Relaxed crystal structures

CaSiO3 (C2/c), relaxed in r2SCAN+rVV10:
{"group": "C2/c", "cell": {"a": 11.748, "b": 6.81, "c": 10.494, "beta": 111.21}, "sites": [["Ca", "4c", 0.25, 0.25, 0], ["Ca", "8f", 0.0863, 0.2422, 0.499], ["Si", "4e", 0, 0.842, 0.25], ["Si", "8f", 0.1286, 0.4525, 0.2447], ["O", "4e", 0, 0.357, 0.25], ["O", "8f", 0.05, 0.0549, 0.8952], ["O", "8f", 0.1123, 0.3053, 0.748], ["O", "8f", 0.1275, 0.4045, 0.0954], ["O", "8f", 0.2299, 0.3984, 0.3879]]}

InSiS3 (R-3), relaxed in r2SCAN+rVV10:
{"group": "R-3", "cell": {"a": 6.211, "c": 19.514}, "sites": [["In", "6c", 0, 0, 0.1663], ["Si", "6c", 0, 0, 0.4421], ["S", "18f", -0.0008, 0.3323, 0.586]]}

Zn2P2S6 (R-3), relaxed in r2SCAN+rVV10:
{"group": "R-3", "cell": {"a": 5.946, "c": 19.303}, "sites": [["Zn", "6c", 0, 0, 0.167], ["P", "6c", 0, 0, 0.4431], ["S", "18f", 0.0009, 0.3315, 0.5827]]}
